Relaxed structures: P6/mmm TiB2(10-12) on P42/mnm SnO2(100)

3 cells of TiB2(10-12) on 4 of SnO2(100), with [10-1-1] along [001]; the film is strained by +4.7% and +4.2% in the plane and −0.9% along its normal. The learned potential PET-MAD placed the film on the substrate, for up to three pairs of terminations. DFT then relaxed up to 6 Å on each side of the interface, with the rest of the substrate held and the rest of the film rigid, and the same atoms of each slab alone.

The interface (48 B, 64 O, 32 Sn and 24 Ti atoms), relaxed in r2SCAN+rVV10:
168
Lattice="6.4097 0 0 0 9.5039 0 0 0 44.8" pbc="T T F"
O 3.204 1.725 7.062
O 6.409 1.725 7.062
O 3.204 6.477 7.062
O 6.409 6.477 7.062
Sn 1.601 2.321 8.096
Sn 4.806 2.321 8.096
Sn 1.601 7.073 8.096
Sn 4.806 7.073 8.096
O 0 3.425 8.955
O 3.205 3.425 8.955
O 0 8.177 8.955
O 3.205 8.177 8.955
O 1.601 0.973 9.613
O 4.806 0.973 9.613
O 1.601 5.725 9.613
O 4.806 5.725 9.613
Sn 3.203 0.005 10.498
Sn 6.408 0.005 10.498
Sn 3.203 4.757 10.498
Sn 6.408 4.757 10.498
O 1.601 3.822 11.406
O 4.806 3.822 11.406
O 1.601 8.574 11.406
O 4.806 8.574 11.406
O 0 1.451 11.957
O 3.205 1.451 11.957
O 0 6.203 11.957
O 3.205 6.203 11.957
Sn 1.602 2.376 12.87
Sn 4.807 2.376 12.87
Sn 1.602 7.128 12.87
Sn 4.807 7.128 12.87
O 0 3.3 13.793
O 3.205 3.3 13.793
O 0 8.052 13.793
O 3.205 8.052 13.793
O 1.602 0.923 14.322
O 4.807 0.923 14.322
O 1.602 5.676 14.322
O 4.807 5.676 14.322
Sn 0 0 15.246
Sn 3.205 0 15.246
Sn 0 4.752 15.246
Sn 3.205 4.752 15.246
O 1.602 3.828 16.169
O 4.807 3.828 16.169
O 1.602 8.58 16.169
O 4.807 8.58 16.169
O 0 1.452 16.698
O 3.205 1.452 16.698
O 0 6.204 16.698
O 3.205 6.204 16.698
Sn 1.602 2.376 17.622
Sn 4.807 2.376 17.622
Sn 1.602 7.128 17.622
Sn 4.807 7.128 17.622
O 0 3.3 18.545
O 3.205 3.3 18.545
O 0 8.052 18.545
O 3.205 8.052 18.545
O 1.602 0.923 19.074
O 4.807 0.923 19.074
O 1.602 5.676 19.074
O 4.807 5.676 19.074
Sn 0 0 19.998
Sn 3.205 0 19.998
Sn 0 4.752 19.998
Sn 3.205 4.752 19.998
O 1.601 3.831 20.894
O 4.811 3.827 20.896
O 1.602 8.576 20.935
O 4.81 8.574 20.938
O 0.003 1.444 21.442
O 3.208 1.449 21.421
O 0.001 6.189 21.497
O 3.21 6.173 21.495
Sn 1.618 2.386 22.32
Sn 4.8 2.378 22.329
Sn 1.608 7.129 22.401
Sn 4.81 7.125 22.412
O 0.005 3.311 23.225
O 3.212 3.333 23.234
O 3.209 8.05 23.331
O 0.007 8.079 23.362
O 1.625 1.011 23.827
O 4.793 0.99 23.84
O 1.59 5.734 23.938
O 4.84 5.734 23.971
Sn 0.021 0.135 24.736
Sn 3.198 0.032 24.843
Sn 0.028 4.664 24.759
Sn 3.206 4.701 24.852
O 4.805 2.118 27.145
O 4.833 5.282 27.223
O 4.85 8.46 27.196
O 2.919 6.869 27.531
Ti 5.801 0.546 27.677
Ti 5.798 3.685 27.67
Ti 5.763 6.876 27.737
B 1.638 6.868 28.033
B 1.777 0.518 28.173
B 1.775 3.715 28.174
B 1.133 2.117 28.506
B 1.056 5.253 28.581
B 1.057 8.483 28.581
Ti 3.464 5.303 28.822
Ti 3.469 8.432 28.817
Ti 3.477 2.116 28.867
B 5.995 2.116 29.526
B 5.992 5.275 29.558
B 5.99 8.461 29.558
B 5.132 0.538 29.861
B 5.133 3.693 29.858
B 5.137 6.869 29.882
Ti 1.156 0.544 30.392
Ti 1.156 3.687 30.393
Ti 1.151 6.868 30.388
B 3.567 6.868 30.74
B 3.575 0.539 30.763
B 3.576 3.692 30.763
B 2.818 2.115 31.226
B 2.82 5.277 31.225
B 2.819 8.458 31.224
Ti 5.236 2.115 31.701
Ti 5.231 5.279 31.7
Ti 5.23 8.456 31.7
B 1.275 2.115 32.174
B 1.277 5.285 32.164
B 1.276 8.449 32.164
B 0.493 0.532 32.602
B 0.493 3.698 32.602
B 0.498 6.867 32.605
Ti 2.915 0.531 33.058
Ti 2.915 3.7 33.058
Ti 2.915 6.867 33.058
B 5.359 0.531 33.506
B 5.359 3.699 33.506
B 5.359 6.867 33.506
B 4.578 2.116 33.95
B 4.578 5.284 33.95
B 4.578 8.452 33.95
Ti 0.61 2.115 34.424
Ti 0.61 5.283 34.424
Ti 0.61 8.451 34.424
B 3.025 2.115 34.861
B 3.025 5.283 34.861
B 3.025 8.451 34.861
B 2.239 0.531 35.321
B 2.239 3.699 35.321
B 2.239 6.867 35.321
Ti 4.736 0.53 35.728
Ti 4.736 3.697 35.728
Ti 4.736 6.865 35.728
B 0.685 0.531 36.304
B 0.685 3.7 36.304
B 0.685 6.867 36.304
B 6.304 2.114 36.701
B 6.304 5.282 36.701
B 6.304 8.45 36.701
Ti 2.413 2.113 37.121
Ti 2.413 5.281 37.121
Ti 2.413 8.449 37.121
B 4.655 2.116 37.479
B 4.655 5.284 37.479
B 4.655 8.451 37.479
B 3.872 0.53 37.765
B 3.872 3.698 37.765
B 3.872 6.866 37.765

The strained slab of P6/mmm TiB2(10-12) alone (48 B and 24 Ti atoms), relaxed in r2SCAN+rVV10:
72
Lattice="6.4097 0 0 0 9.5039 0 0 0 23.04" pbc="T T F"
Ti 6.038 0.507 6.534
Ti 6.038 3.674 6.534
Ti 6.038 6.843 6.534
B 1.862 0.507 6.959
B 1.862 3.675 6.959
B 1.862 6.843 6.959
B 1.172 2.091 7.209
B 1.172 5.258 7.209
B 1.172 8.427 7.209
Ti 3.512 2.091 7.765
Ti 3.512 5.258 7.765
Ti 3.512 8.427 7.765
B 5.948 2.091 8.182
B 5.948 5.259 8.181
B 5.948 8.427 8.182
B 5.17 0.506 8.621
B 5.17 3.674 8.621
B 5.17 6.843 8.621
Ti 1.19 0.506 9.144
Ti 1.19 3.674 9.144
Ti 1.19 6.843 9.144
B 3.621 0.507 9.552
B 3.621 3.675 9.552
B 3.621 6.843 9.552
B 2.851 2.091 10.008
B 2.851 5.258 10.008
B 2.851 8.426 10.008
Ti 5.284 2.091 10.453
Ti 5.284 5.258 10.453
Ti 5.284 8.426 10.454
B 1.31 2.09 10.929
B 1.31 5.258 10.93
B 1.31 8.426 10.929
B 0.537 0.506 11.37
B 0.537 3.674 11.37
B 0.537 6.842 11.37
Ti 2.96 0.507 11.827
Ti 2.96 3.675 11.827
Ti 2.96 6.843 11.827
B 5.404 0.506 12.275
B 5.404 3.674 12.275
B 5.404 6.842 12.275
B 4.623 2.091 12.72
B 4.623 5.259 12.72
B 4.623 8.427 12.72
Ti 0.655 2.09 13.193
Ti 0.655 5.258 13.193
Ti 0.655 8.426 13.193
B 3.07 2.09 13.63
B 3.07 5.258 13.63
B 3.07 8.426 13.63
B 2.284 0.506 14.091
B 2.284 3.674 14.091
B 2.284 6.842 14.091
Ti 4.781 0.505 14.498
Ti 4.781 3.673 14.498
Ti 4.781 6.841 14.498
B 0.73 0.507 15.073
B 0.73 3.675 15.073
B 0.73 6.843 15.073
B 6.349 2.089 15.47
B 6.349 5.257 15.47
B 6.349 8.425 15.47
Ti 2.457 2.088 15.89
Ti 2.457 5.256 15.89
Ti 2.457 8.424 15.89
B 4.7 2.091 16.248
B 4.7 5.259 16.248
B 4.7 8.427 16.248
B 3.917 0.505 16.535
B 3.917 3.673 16.535
B 3.917 6.841 16.535
